Relaxed point defects in Ge2S3 (Pnma)

Each is one defect in a periodic cell, named by the atoms that it adds and removes. Nearby atoms may have rearranged, and its site needn't be the most stable one. Unless it was free, the lattice is the bulk crystal's, which may come from another functional.

One interstitial S atom (Ge32S49, charge +4), loosely relaxed in r2SCAN+rVV10:
81
Lattice="8.7411 -6.9435 0 8.7411 6.9435 0 0 0 13.6393" pbc="T T T"
S 11.484 2.618 0.005
Ge 10.235 0.67 0.579
Ge 1.491 1.075 0.581
Ge 10.034 -2.599 0.678
Ge 10.085 4.36 0.65
S 8.529 -4.365 1.375
S 8.525 -0.828 1.372
S 8.172 2.704 1.549
S 8.226 5.977 1.526
S 7.121 4.335 2.214
Ge 3.816 -0.89 2.324
Ge 12.63 -0.866 2.27
Ge 3.883 2.61 2.27
Ge 12.56 2.633 2.313
S 11.057 -2.598 2.823
S 2.255 0.891 2.815
S 11.003 0.852 2.815
S 10.897 4.34 2.858
S 6.669 -2.611 3.949
S 15.629 0.824 4.084
S 6.866 0.899 4.077
S 7.328 4.327 4.255
Ge 8.31 -4.251 4.639
Ge 8.297 -0.961 4.63
Ge 8.672 2.326 4.97
Ge 8.68 6.333 4.984
S 4.16 -0.851 5.372
S 13.016 -0.914 5.422
S 4.268 2.647 5.418
S 12.905 2.572 5.376
Ge 5.702 -2.61 6.085
Ge 5.749 0.837 6.125
Ge 14.498 0.892 6.129
Ge 5.689 4.34 6.36
S 10.327 -2.601 6.786
S 10.276 0.836 6.772
S 1.523 0.891 6.764
S 10.265 4.333 6.764
S 7.215 -4.309 6.86
S 7.21 -0.903 6.857
S 16.006 -0.884 6.948
S 7.26 2.613 6.939
Ge 11.76 -4.34 7.528
Ge 3.031 -0.878 7.498
Ge 11.767 -0.866 7.54
Ge 11.779 2.605 7.506
S 4.571 -2.602 8.201
S 4.568 0.865 8.212
S 13.321 0.872 8.222
S 13.313 -2.603 8.337
Ge 9.181 -6.085 9.017
Ge 9.195 -2.604 9.018
Ge 9.189 0.879 9.02
Ge 9.196 4.337 9.014
S 2.022 -0.867 9.622
S 10.769 2.601 9.629
S 10.758 -4.357 9.652
S 10.758 -0.854 9.661
S 15.144 -0.831 10.639
S 6.398 2.58 10.63
S 6.49 -4.327 10.701
S 6.495 -0.866 10.694
Ge 13.521 -2.595 11.087
Ge 4.824 0.806 11.198
Ge 13.567 0.939 11.213
Ge 4.903 -2.593 11.253
S 8.972 -2.597 12.211
S 8.915 -6.148 12.294
S 8.91 0.955 12.297
S 8.821 4.338 12.296
Ge 15.94 -0.86 12.819
Ge 7.182 2.605 12.81
Ge 7.369 -4.322 12.898
Ge 7.368 -0.871 12.895
S 5.661 4.348 13.422
S 11.667 -4.272 13.568
S 5.889 -2.596 13.599
S 2.752 -0.868 13.638
S 11.668 -0.925 13.567
S 5.812 0.842 13.555
S 14.564 0.903 13.565

One interstitial S atom (Ge32S49, charge -2), loosely relaxed in r2SCAN+rVV10:
81
Lattice="8.7411 -6.9435 0 8.7411 6.9435 0 0 0 13.6393" pbc="T T T"
S 2.84 -0.828 0.045
S 11.584 -4.37 0.098
S 11.577 -0.841 0.115
S 11.57 2.545 0.055
Ge 10.042 4.335 0.674
Ge 10.023 -2.606 0.756
Ge 1.286 0.855 0.755
Ge 10.011 0.879 0.774
S 8.462 6.1 1.343
S 8.45 -4.383 1.403
S 8.438 -0.831 1.407
S 8.449 2.589 1.352
S 5.751 4.342 1.623
Ge 3.76 -0.842 2.361
Ge 12.516 -0.821 2.388
Ge 3.778 2.552 2.372
Ge 12.489 2.555 2.377
S 10.986 4.335 2.921
S 11.032 -2.61 2.978
S 2.098 0.789 2.967
S 10.819 0.934 2.985
S 6.619 -2.606 3.894
S 15.511 0.835 3.978
S 6.773 0.904 3.979
S 6.907 4.344 4.163
Ge 8.231 -4.29 4.545
Ge 8.23 -0.92 4.541
Ge 8.414 2.543 4.761
Ge 8.411 6.142 4.766
S 12.934 -0.888 5.435
S 4.103 -0.832 5.376
S 4.198 2.621 5.434
S 12.838 2.566 5.374
Ge 5.651 -2.602 6.07
Ge 5.719 0.86 6.116
Ge 14.455 0.882 6.115
Ge 5.819 4.344 6.217
S 7.184 -4.302 6.811
S 10.305 -2.606 6.826
S 7.187 -0.904 6.81
S 10.24 0.827 6.789
S 1.505 0.908 6.799
S 10.223 4.344 6.774
S 16.006 -0.793 6.957
S 7.27 2.537 6.956
Ge 11.772 -4.361 7.523
Ge 2.995 -0.869 7.496
Ge 11.769 -0.846 7.521
Ge 11.733 2.607 7.496
S 4.519 -2.601 8.227
S 4.549 0.842 8.241
S 13.285 0.9 8.241
S 13.346 -2.599 8.293
Ge 9.165 0.84 9.031
Ge 9.121 4.345 9.047
Ge 9.178 -6.046 9.053
Ge 9.21 -2.607 9.084
S 1.974 -0.866 9.632
S 10.703 2.601 9.625
S 10.794 -4.337 9.681
S 10.781 -0.866 9.672
S 15.152 -0.821 10.594
S 6.405 2.563 10.598
S 6.356 -4.324 10.729
S 6.347 -0.879 10.737
Ge 13.535 -2.601 10.803
Ge 4.787 -2.607 11.388
Ge 4.817 0.881 11.356
Ge 13.566 0.863 11.351
S 9.003 4.338 12.039
S 8.993 -6.021 12.167
S 8.909 -2.598 12.157
S 8.984 0.813 12.178
Ge 16.243 -0.819 12.76
Ge 7.495 2.561 12.764
Ge 7.382 -4.324 12.888
Ge 7.374 -0.878 12.893
S 5.909 4.349 13.291
S 14.651 0.857 13.548
S 5.861 -2.604 13.618
S 5.903 0.89 13.554

Ge in place of one S atom (Ge33S47, charge +2), loosely relaxed in r2SCAN+rVV10:
80
Lattice="8.7411 -6.9435 0 8.7411 6.9435 0 0 0 13.6393" pbc="T T T"
S 5.911 -2.636 0.031
S 11.696 -0.961 0.043
S 2.959 -0.798 0.031
S 14.661 0.881 0.027
S 5.749 4.458 0.036
S 11.598 -4.347 0.063
S 5.746 0.745 0.051
S 11.432 2.591 0.079
Ge 10.259 0.627 0.66
Ge 1.349 0.91 0.748
Ge 10.261 4.557 0.659
Ge 10.087 -2.665 0.752
Ge 6.809 2.609 1.156
S 8.519 -0.784 1.428
S 8.524 5.968 1.421
S 8.514 -4.35 1.464
Ge 3.925 -0.881 2.407
Ge 12.651 -0.876 2.445
Ge 3.844 2.593 2.365
Ge 12.593 2.591 2.39
S 11.036 -2.612 2.931
S 2.306 0.848 2.922
S 10.972 0.872 2.893
S 10.984 4.319 2.885
S 6.73 -2.607 3.984
S 6.744 0.858 4.016
S 15.464 0.863 3.981
S 6.742 4.342 4.014
Ge 8.287 -4.348 4.623
Ge 8.3 -0.887 4.661
Ge 8.303 2.598 4.698
Ge 8.294 6.086 4.656
S 4.169 -0.876 5.389
S 12.902 -0.871 5.388
S 4.168 2.599 5.394
S 12.902 2.599 5.379
Ge 5.72 -2.611 6.116
Ge 5.71 0.863 6.132
Ge 14.458 0.869 6.116
Ge 5.711 4.338 6.131
S 7.203 -4.345 6.85
S 10.26 -2.611 6.763
S 1.523 0.868 6.763
S 10.258 0.867 6.765
S 10.265 4.339 6.763
S 7.203 -0.88 6.864
S 15.941 -0.862 6.862
S 7.216 2.602 6.87
Ge 11.746 -4.343 7.51
Ge 3.017 -0.869 7.504
Ge 11.752 -0.872 7.505
Ge 11.759 2.602 7.502
S 4.569 -2.606 8.216
S 13.313 -2.604 8.22
S 4.574 0.868 8.221
S 13.306 0.868 8.214
Ge 9.182 -6.078 8.977
Ge 9.176 -2.596 8.975
Ge 9.203 0.859 8.983
Ge 9.205 4.358 8.979
S 10.731 -4.338 9.632
S 2.036 -0.86 9.626
S 10.771 -0.875 9.626
S 10.755 2.605 9.628
S 6.551 2.601 10.683
S 6.481 -4.343 10.77
S 6.442 -0.861 10.803
S 15.184 -0.879 10.789
Ge 13.647 -2.659 11.319
Ge 4.907 0.919 11.332
Ge 4.885 -2.625 11.366
Ge 13.628 0.883 11.367
S 9.113 0.727 12.187
S 9.115 4.464 12.179
S 8.989 -6.079 12.284
S 8.983 -2.614 12.288
Ge 7.85 2.597 12.551
Ge 7.415 -4.347 12.954
Ge 7.396 -0.909 12.968
Ge 16.144 -0.843 12.953

Ge in place of one S atom (Ge33S47, charge +4), loosely relaxed in r2SCAN+rVV10:
80
Lattice="8.7411 -6.9435 0 8.7411 6.9435 0 0 0 13.6393" pbc="T T T"
S 2.852 -0.939 0.123
S 11.59 -0.808 0.128
S 11.553 2.598 0.088
Ge 10.058 0.93 0.815
Ge 10.062 4.266 0.812
Ge 9.989 -2.357 0.906
Ge 1.25 0.61 0.896
S 8.717 -4.346 1.397
S 8.425 -0.824 1.479
S 8.427 2.599 1.471
S 8.426 6.026 1.481
Ge 3.896 -0.977 2.421
Ge 12.64 -0.768 2.42
Ge 12.545 2.597 2.477
Ge 4.052 2.598 2.832
S 11.105 -2.594 2.936
S 2.356 0.849 2.93
S 10.953 0.871 3.006
S 10.953 4.325 3.005
S 6.758 -2.622 4.039
S 6.683 0.833 3.962
S 15.489 0.877 4.033
S 6.671 4.36 3.956
Ge 8.234 2.599 4.554
Ge 8.281 6.065 4.637
Ge 8.335 -4.35 4.693
Ge 8.294 -0.871 4.652
S 4.145 2.592 5.306
S 4.166 -0.889 5.421
S 12.902 -0.858 5.416
S 12.928 2.599 5.452
Ge 5.724 0.842 6.1
Ge 5.722 4.361 6.099
Ge 5.735 -2.617 6.151
Ge 14.474 0.869 6.151
S 10.226 -2.593 6.704
S 1.487 0.848 6.719
S 10.275 0.911 6.797
S 7.144 2.605 6.816
S 10.28 4.302 6.805
S 7.242 -4.349 6.906
S 15.946 -0.902 6.878
S 7.211 -0.843 6.885
Ge 11.683 -4.343 7.419
Ge 2.998 -0.903 7.517
Ge 11.729 -0.835 7.508
Ge 11.785 2.603 7.575
S 13.222 -2.655 8.182
S 4.491 0.922 8.187
S 4.604 -2.584 8.265
S 13.337 0.843 8.263
Ge 8.977 -6.255 8.808
Ge 8.958 -2.428 8.783
Ge 9.203 0.946 9.024
Ge 9.212 4.275 9.036
S 10.413 -4.337 9.507
S 1.957 -0.858 9.614
S 10.672 -0.881 9.598
S 10.825 2.604 9.714
S 6.755 -4.34 10.664
S 6.546 -0.855 10.73
S 15.291 -0.877 10.752
S 6.425 2.609 10.755
Ge 5.052 -2.684 11.215
Ge 13.619 -2.578 11.231
Ge 4.881 0.843 11.208
Ge 13.793 0.952 11.224
Ge 11.125 -4.341 11.768
S 9.388 -6.001 12.269
S 9.391 -2.687 12.276
S 8.926 0.847 12.315
S 8.921 4.356 12.318
Ge 7.698 -4.341 12.839
Ge 15.97 -1.056 13.004
Ge 7.231 -0.678 12.988
Ge 7.365 2.601 12.962
S 6.131 -2.653 13.543
S 5.734 0.921 13.616
S 14.863 0.923 13.551
S 5.73 4.284 13.622

Ge in place of one S atom (Ge33S47, charge -2), relaxed in r2SCAN+rVV10:
80
Lattice="8.7411 -6.9435 0 8.7411 6.9435 0 0 0 13.6393" pbc="T T T"
S 2.842 -0.858 0.05
S 14.649 0.832 0.029
S 11.543 -4.334 0.062
S 5.883 -2.591 0.058
S 11.537 -0.9 0.088
S 5.804 0.791 0.113
S 5.819 4.454 0.061
Ge 1.293 0.85 0.743
Ge 10.172 4.281 0.729
Ge 10.004 -2.598 0.775
Ge 10.126 0.894 0.762
Ge 7.068 2.63 0.984
S 8.47 6.154 1.428
S 8.519 -4.36 1.453
S 8.437 -0.968 1.469
Ge 3.898 -0.896 2.308
Ge 3.815 2.605 2.305
Ge 12.679 2.575 2.302
Ge 12.589 -0.87 2.36
S 2.314 0.849 2.913
S 11.018 -2.619 2.95
S 11.123 0.872 3.033
S 11.159 4.312 3
S 6.736 -2.607 3.988
S 6.781 0.878 3.99
S 15.484 0.854 3.988
S 6.782 4.326 3.994
Ge 8.304 -4.348 4.605
Ge 8.318 -0.883 4.595
Ge 8.324 6.08 4.612
Ge 8.352 2.598 4.692
S 4.192 -0.858 5.384
S 12.93 -0.893 5.388
S 4.179 2.6 5.389
S 12.944 2.597 5.397
Ge 5.734 -2.616 6.129
Ge 5.721 0.852 6.122
Ge 14.479 0.874 6.13
Ge 5.723 4.348 6.122
S 10.307 4.335 6.747
S 10.274 -2.614 6.777
S 7.237 -0.878 6.85
S 1.535 0.871 6.773
S 10.298 0.866 6.75
S 7.253 -4.342 6.862
S 15.981 -0.866 6.852
S 7.222 2.601 6.858
Ge 11.785 -4.344 7.503
Ge 3.047 -0.885 7.487
Ge 11.785 -0.861 7.492
Ge 11.785 2.602 7.486
S 4.585 -2.605 8.237
S 13.327 -2.602 8.233
S 4.582 0.865 8.232
S 13.323 0.866 8.238
Ge 9.193 -6.082 8.994
Ge 9.185 -2.6 8.993
Ge 9.196 0.843 9.055
Ge 9.203 4.363 9.083
S 10.744 -4.339 9.632
S 2.055 -0.855 9.622
S 10.782 -0.884 9.621
S 10.774 2.596 9.634
S 6.402 2.596 10.657
S 15.088 -0.862 10.804
S 6.272 -4.336 10.852
S 6.284 -0.865 10.854
Ge 13.61 -2.633 11.427
Ge 4.829 0.922 11.497
Ge 13.477 0.866 11.537
Ge 4.701 -2.62 11.581
S 9.062 0.685 11.935
S 9.091 4.493 11.908
S 8.948 -6.046 12.213
S 8.918 -2.635 12.236
Ge 7.949 2.6 12.332
Ge 16.192 -0.843 12.922
Ge 7.37 -4.347 12.956
Ge 7.415 -0.898 12.953
S 11.868 2.568 13.634

Ge in place of one S atom (Ge33S47, charge +1, atomic moments summing to 0.6 μB), loosely relaxed in r2SCAN+rVV10:
80
Lattice="8.7411 -6.9435 0 8.7411 6.9435 0 0 0 13.6393" pbc="T T T"
S 5.922 -2.641 0.018
S 11.658 -0.945 0.044
S 2.937 -0.81 0.031
S 14.67 0.887 0.012
S 5.765 4.469 0.043
S 11.576 -4.343 0.067
S 5.762 0.74 0.065
S 11.44 2.595 0.067
Ge 10.21 0.646 0.677
Ge 10.231 4.544 0.663
Ge 10.054 -2.66 0.762
Ge 1.325 0.905 0.755
Ge 6.837 2.611 1.126
S 8.536 5.981 1.442
S 8.504 -4.354 1.467
S 8.525 -0.812 1.456
Ge 3.834 2.596 2.341
Ge 12.583 2.587 2.326
Ge 3.908 -0.885 2.378
Ge 12.63 -0.876 2.406
S 11.037 -2.612 2.936
S 2.312 0.848 2.927
S 10.991 0.874 2.902
S 10.998 4.311 2.886
S 6.73 -2.606 3.993
S 6.748 0.857 4.023
S 15.465 0.861 3.989
S 6.744 4.342 4.021
Ge 8.287 -4.348 4.624
Ge 8.306 -0.888 4.664
Ge 8.305 2.599 4.7
Ge 8.3 6.086 4.658
S 4.17 -0.875 5.397
S 12.907 -0.873 5.396
S 4.173 2.599 5.401
S 12.908 2.599 5.387
Ge 5.718 -2.612 6.125
Ge 5.71 0.86 6.14
Ge 14.458 0.87 6.125
Ge 5.711 4.341 6.139
S 10.265 -2.611 6.77
S 1.527 0.869 6.771
S 10.264 0.866 6.764
S 10.269 4.34 6.764
S 7.207 -4.345 6.859
S 7.203 -0.881 6.874
S 15.943 -0.861 6.872
S 7.218 2.602 6.876
Ge 11.757 -4.343 7.514
Ge 3.025 -0.869 7.507
Ge 11.76 -0.872 7.506
Ge 11.768 2.601 7.5
S 4.57 -2.609 8.227
S 13.318 -2.604 8.231
S 4.579 0.868 8.232
S 13.31 0.871 8.225
Ge 9.186 -6.079 8.99
Ge 9.18 -2.596 8.986
Ge 9.197 0.856 8.981
Ge 9.203 4.358 8.981
S 10.738 -4.338 9.638
S 2.038 -0.863 9.629
S 10.771 -0.873 9.627
S 10.749 2.603 9.624
S 6.538 2.603 10.683
S 6.467 -4.343 10.761
S 6.422 -0.864 10.788
S 15.173 -0.879 10.773
Ge 13.656 -2.656 11.351
Ge 4.881 -2.626 11.388
Ge 4.916 0.918 11.368
Ge 13.628 0.879 11.379
S 9.106 0.729 12.146
S 9.114 4.467 12.144
S 8.984 -6.071 12.256
S 8.98 -2.624 12.264
Ge 7.88 2.599 12.521
Ge 7.427 -4.346 12.936
Ge 16.163 -0.836 12.938
Ge 7.415 -0.912 12.952

Ge in place of one S atom (Ge33S47, charge -1, atomic moments summing to 0.6 μB), loosely relaxed in r2SCAN+rVV10:
80
Lattice="8.7411 -6.9435 0 8.7411 6.9435 0 0 0 13.6393" pbc="T T T"
S 5.879 -2.604 0.004
S 2.905 -0.782 0.007
S 14.654 0.857 0.018
S 5.777 4.472 0.037
S 11.54 -4.3 0.072
S 11.47 -0.834 0.126
S 5.797 0.779 0.093
Ge 10.284 4.417 0.615
Ge 1.296 0.892 0.735
Ge 10.001 -2.586 0.795
Ge 9.982 0.88 0.881
Ge 7.002 2.632 1.001
S 8.528 6.053 1.402
S 8.502 -4.385 1.459
S 8.395 -1.014 1.491
Ge 3.916 -0.876 2.31
Ge 3.815 2.624 2.32
Ge 12.641 2.57 2.26
Ge 12.568 -0.856 2.365
S 2.314 0.846 2.901
S 11.092 4.314 2.89
S 11.003 -2.622 2.967
S 11.106 0.878 3.073
S 6.728 -2.617 4.016
S 15.473 0.848 4.001
S 6.768 0.859 4.011
S 6.766 4.332 4.015
Ge 8.297 -4.358 4.621
Ge 8.317 -0.896 4.629
Ge 8.316 6.074 4.641
Ge 8.333 2.596 4.685
S 4.192 -0.87 5.399
S 12.934 -0.9 5.406
S 4.191 2.591 5.406
S 12.938 2.603 5.409
Ge 5.73 -2.628 6.149
Ge 5.729 0.848 6.139
Ge 14.474 0.866 6.139
Ge 5.727 4.341 6.141
S 10.28 -2.622 6.781
S 1.546 0.868 6.777
S 10.301 0.859 6.752
S 10.3 4.333 6.757
S 7.24 -4.357 6.876
S 7.228 -0.89 6.871
S 15.977 -0.869 6.87
S 7.24 2.595 6.867
Ge 11.787 -4.348 7.515
Ge 3.051 -0.88 7.499
Ge 11.781 -0.869 7.499
Ge 11.786 2.588 7.495
S 4.581 -2.611 8.246
S 13.334 -2.61 8.244
S 4.594 0.861 8.24
S 13.325 0.861 8.243
Ge 9.203 -6.086 9.002
Ge 9.2 -2.609 9.007
Ge 9.19 0.834 9.037
Ge 9.221 4.352 9.021
S 10.756 -4.349 9.645
S 2.059 -0.865 9.626
S 10.785 -0.885 9.628
S 10.766 2.588 9.63
S 6.451 2.616 10.642
S 6.342 -4.343 10.811
S 6.334 -0.873 10.813
S 15.138 -0.864 10.78
Ge 13.63 -2.626 11.382
Ge 4.879 0.923 11.429
Ge 4.756 -2.622 11.475
Ge 13.541 0.857 11.464
S 9.058 0.687 11.981
S 9.112 4.478 11.998
S 8.957 -6.054 12.222
S 8.938 -2.634 12.249
Ge 7.936 2.581 12.366
Ge 7.384 -4.34 12.944
Ge 7.423 -0.901 12.938
Ge 16.174 -0.847 12.928
S 11.712 2.633 13.633

S in place of one Ge atom (Ge31S49, charge +2), loosely relaxed in r2SCAN+rVV10:
80
Lattice="8.7411 -6.9435 0 8.7411 6.9435 0 0 0 13.6393" pbc="T T T"
S 5.869 -2.568 0.003
S 11.544 -0.934 -0.001
S 2.797 -0.81 0.012
S 14.601 0.834 0.014
S 11.61 2.605 0.001
S 11.645 -4.352 0.166
Ge 9.908 -2.513 0.687
Ge 1.154 0.762 0.689
Ge 10.097 0.887 0.717
Ge 10.089 4.316 0.725
S 8.496 -4.344 1.423
S 8.48 -0.845 1.441
S 8.56 2.596 1.429
S 8.469 6.041 1.453
Ge 12.759 -0.89 2.14
Ge 4.001 -0.858 2.17
S 3.416 2.594 2.194
Ge 12.699 2.601 2.244
S 11.155 0.784 2.839
S 11.067 -2.694 2.908
S 2.315 0.956 2.917
S 11.142 4.407 2.851
S 6.669 -2.601 3.974
S 6.755 0.88 4.006
S 15.42 0.86 3.984
S 6.768 4.329 4.017
Ge 8.227 -4.338 4.613
Ge 8.266 -0.896 4.62
Ge 8.278 6.099 4.638
Ge 8.345 2.597 4.681
S 4.179 -0.856 5.418
S 12.929 -0.886 5.425
S 4.207 2.604 5.431
S 12.894 2.598 5.412
Ge 5.694 -2.606 6.129
Ge 5.745 0.863 6.144
Ge 14.442 0.868 6.137
Ge 5.751 4.343 6.152
S 7.203 -4.337 6.84
S 10.31 -2.615 6.798
S 7.231 -0.891 6.844
S 10.283 0.849 6.787
S 1.564 0.884 6.793
S 10.276 4.353 6.787
S 15.98 -0.848 6.858
S 7.247 2.598 6.878
Ge 11.807 -4.339 7.538
Ge 3.039 -0.864 7.53
Ge 11.789 -0.873 7.535
Ge 11.758 2.602 7.517
S 4.572 -2.604 8.245
S 13.351 -2.6 8.267
S 4.606 0.864 8.259
S 13.319 0.874 8.251
Ge 9.212 -6.063 8.998
Ge 9.22 -2.61 9.005
Ge 9.206 0.854 9.009
Ge 9.198 4.354 9.01
S 10.757 2.605 9.646
S 10.782 -4.341 9.666
S 2.026 -0.855 9.657
S 10.777 -0.878 9.663
S 6.453 -0.87 10.742
S 6.536 2.603 10.724
S 6.38 -4.342 10.781
S 15.182 -0.871 10.755
Ge 13.656 -2.65 11.293
Ge 4.823 -2.574 11.334
Ge 13.558 0.841 11.342
Ge 4.922 0.904 11.285
S 8.918 -6.055 12.229
S 8.927 -2.636 12.227
S 9 0.852 12.243
S 8.992 4.358 12.25
Ge 7.33 -4.341 12.931
Ge 16.107 -0.908 12.925
Ge 7.378 -0.831 12.911
Ge 7.463 2.601 12.913
S 5.926 0.899 13.616
S 5.919 4.299 13.626

S in place of one Ge atom (Ge31S49, charge -2), loosely relaxed in r2SCAN+rVV10:
80
Lattice="8.7411 -6.9435 0 8.7411 6.9435 0 0 0 13.6393" pbc="T T T"
S 5.94 -2.597 0.032
S 2.827 -0.845 0.006
S 5.947 4.349 0.027
Ge 10.066 -2.617 0.704
Ge 10.077 0.864 0.708
Ge 10.074 4.347 0.709
S 1.237 0.872 0.757
S 8.525 -4.388 1.446
S 8.529 -0.833 1.42
S 8.542 2.567 1.427
S 8.52 6.11 1.44
Ge 12.632 -0.879 2.236
Ge 3.824 -0.835 2.234
Ge 3.818 2.553 2.226
Ge 12.631 2.597 2.245
S 11.09 -2.606 2.883
S 2.211 0.862 2.897
S 11.071 0.859 2.868
S 11.09 4.327 2.888
S 6.733 -2.608 3.949
S 6.718 0.869 3.951
S 15.488 0.867 3.984
S 6.73 4.341 3.951
Ge 8.294 -4.328 4.634
Ge 8.28 -0.868 4.589
Ge 8.28 2.605 4.595
Ge 8.291 6.061 4.63
S 4.141 -0.842 5.384
S 12.9 -0.841 5.391
S 4.139 2.57 5.383
S 12.897 2.566 5.39
Ge 5.695 -2.603 6.102
Ge 5.697 0.868 6.091
Ge 14.453 0.866 6.114
Ge 5.693 4.335 6.103
S 10.286 -2.604 6.8
S 7.207 -0.857 6.823
S 15.949 -0.871 6.849
S 1.527 0.867 6.827
S 10.285 0.866 6.815
S 7.206 2.592 6.827
S 10.287 4.333 6.802
S 7.209 -4.341 6.85
Ge 11.791 -4.342 7.524
Ge 3.05 -0.869 7.525
Ge 11.795 -0.869 7.528
Ge 11.797 2.601 7.527
S 4.59 0.868 8.231
S 13.334 0.867 8.24
S 4.585 -2.601 8.255
S 13.325 -2.606 8.256
Ge 9.209 -2.608 9.036
Ge 9.212 4.332 9.038
Ge 9.224 -6.078 9.086
Ge 9.222 0.866 9.05
S 10.785 -4.337 9.676
S 2.043 -0.876 9.675
S 10.78 -0.874 9.672
S 10.785 2.602 9.672
S 6.394 -4.333 10.764
S 6.413 -0.865 10.775
S 15.144 -0.872 10.768
S 6.416 2.609 10.772
Ge 4.856 -2.592 11.435
Ge 13.602 -2.609 11.439
Ge 4.866 0.874 11.408
Ge 13.595 0.868 11.416
S 8.98 -6.083 12.184
S 8.936 -2.59 12.167
S 8.983 0.864 12.209
S 8.946 4.337 12.171
Ge 7.449 -4.341 12.9
Ge 7.439 -0.868 12.923
Ge 16.194 -0.864 12.904
Ge 7.448 2.608 12.922
S 11.555 -4.38 13.631
S 11.589 -0.859 13.632
S 5.936 0.872 13.631
S 14.682 0.867 13.625
S 11.593 2.58 13.635

S in place of one Ge atom (Ge31S49, charge +1, atomic moments summing to 0.6 μB), relaxed in r2SCAN+rVV10:
80
Lattice="8.7411 -6.9435 0 8.7411 6.9435 0 0 0 13.6393" pbc="T T T"
S 5.884 -2.571 0.005
S 14.62 0.839 0.013
S 11.582 -4.352 0.102
Ge 9.931 -2.516 0.685
Ge 1.179 0.768 0.69
Ge 10.097 0.889 0.711
Ge 10.089 4.311 0.715
S 8.489 -4.345 1.426
S 8.503 -0.829 1.442
S 8.562 2.597 1.424
S 8.494 6.027 1.452
Ge 12.724 -0.868 2.134
Ge 3.968 -0.875 2.154
S 3.329 2.595 2.17
Ge 12.693 2.603 2.218
S 11.149 0.824 2.845
S 11.054 -2.621 2.9
S 2.299 0.88 2.904
S 11.137 4.373 2.852
S 6.683 -2.597 3.98
S 6.758 0.881 4.016
S 15.436 0.856 3.991
S 6.771 4.327 4.026
Ge 8.24 -4.338 4.605
Ge 8.279 -0.89 4.631
Ge 8.293 6.092 4.65
Ge 8.349 2.597 4.686
S 4.179 -0.855 5.419
S 12.929 -0.888 5.426
S 4.207 2.602 5.434
S 12.898 2.598 5.41
Ge 5.698 -2.606 6.129
Ge 5.743 0.865 6.15
Ge 14.444 0.868 6.136
Ge 5.748 4.339 6.156
S 7.207 -4.338 6.84
S 10.309 -2.617 6.803
S 10.283 0.849 6.786
S 1.564 0.884 6.798
S 10.277 4.354 6.784
S 7.228 -0.89 6.857
S 15.975 -0.85 6.869
S 7.253 2.598 6.889
Ge 11.812 -4.339 7.541
Ge 3.043 -0.864 7.529
Ge 11.791 -0.874 7.534
Ge 11.762 2.602 7.516
S 4.573 -2.606 8.245
S 13.32 0.876 8.25
S 13.354 -2.597 8.27
S 4.608 0.861 8.265
Ge 9.213 -6.061 9.009
Ge 9.22 -2.614 9.018
Ge 9.199 0.851 9.009
Ge 9.193 4.356 9.007
S 10.749 2.604 9.642
S 10.79 -4.342 9.671
S 2.026 -0.858 9.656
S 10.777 -0.877 9.662
S 6.443 -0.868 10.749
S 6.514 2.602 10.725
S 6.383 -4.342 10.791
S 15.174 -0.87 10.761
Ge 13.648 -2.644 11.317
Ge 4.91 0.9 11.312
Ge 4.83 -2.576 11.367
Ge 13.565 0.845 11.376
S 8.927 -6.063 12.22
S 8.934 -2.626 12.214
S 8.993 0.862 12.223
S 8.987 4.345 12.227
Ge 7.359 -4.339 12.939
Ge 16.126 -0.911 12.924
Ge 7.395 -0.829 12.912
Ge 7.462 2.602 12.906
S 11.552 -0.894 13.625
S 2.801 -0.848 13.634
S 5.928 0.899 13.617
S 11.605 2.604 13.625
S 5.921 4.299 13.626

S in place of one Ge atom (Ge31S49, charge -1, atomic moments summing to 0.6 μB), relaxed in r2SCAN+rVV10:
80
Lattice="8.7411 -6.9435 0 8.7411 6.9435 0 0 0 13.6393" pbc="T T T"
S 5.934 -2.604 0.022
S 2.828 -0.855 -0.001
S 5.94 4.347 0.019
Ge 10.075 -2.615 0.697
S 1.25 0.868 0.749
Ge 10.08 0.866 0.703
Ge 10.083 4.347 0.701
S 8.523 -4.37 1.427
S 8.534 -0.857 1.413
S 8.54 2.59 1.416
S 8.525 6.096 1.428
Ge 12.634 -0.878 2.235
Ge 3.831 -0.836 2.236
Ge 3.824 2.559 2.226
Ge 12.639 2.601 2.241
S 11.071 -2.605 2.865
S 2.218 0.863 2.889
S 11.075 0.863 2.861
S 11.075 4.328 2.871
S 6.722 -2.608 3.971
S 6.711 0.867 3.964
S 15.484 0.865 3.995
S 6.72 4.341 3.973
Ge 8.294 -4.333 4.641
Ge 8.28 -0.867 4.6
Ge 8.279 2.599 4.603
Ge 8.294 6.062 4.641
S 4.144 -0.861 5.393
S 12.903 -0.861 5.398
S 4.144 2.59 5.393
S 12.902 2.588 5.397
Ge 5.702 -2.603 6.113
Ge 5.697 0.867 6.102
Ge 14.454 0.867 6.122
Ge 5.7 4.335 6.114
S 10.282 -2.602 6.802
S 7.205 -0.863 6.832
S 1.525 0.867 6.819
S 10.283 0.867 6.809
S 7.204 2.596 6.835
S 10.282 4.335 6.803
S 7.209 -4.337 6.857
S 15.949 -0.875 6.856
Ge 11.783 -4.343 7.523
Ge 3.042 -0.868 7.523
Ge 11.789 -0.869 7.525
Ge 11.789 2.602 7.524
S 4.589 -2.6 8.243
S 13.329 -2.606 8.244
S 4.587 0.868 8.234
S 13.331 0.868 8.24
Ge 9.214 -2.606 9.04
Ge 9.215 4.334 9.043
Ge 9.221 -6.076 9.086
Ge 9.222 0.867 9.051
S 10.789 -4.338 9.674
S 2.047 -0.874 9.672
S 10.786 -0.873 9.669
S 10.789 2.602 9.67
S 6.401 -4.333 10.761
S 6.424 -0.869 10.773
S 15.146 -0.876 10.764
S 6.427 2.609 10.772
Ge 4.854 -2.593 11.425
Ge 13.598 -2.613 11.432
Ge 4.871 0.873 11.397
Ge 13.592 0.867 11.403
S 8.971 -6.082 12.18
S 8.953 -2.597 12.194
S 8.978 0.866 12.212
S 8.962 4.337 12.197
Ge 7.438 -4.347 12.897
Ge 7.432 -0.867 12.924
Ge 16.182 -0.862 12.901
Ge 7.439 2.605 12.923
S 11.557 -4.363 13.625
S 11.589 -0.866 13.627
S 5.93 0.871 13.635
S 14.671 0.867 13.624
S 11.594 2.593 13.63
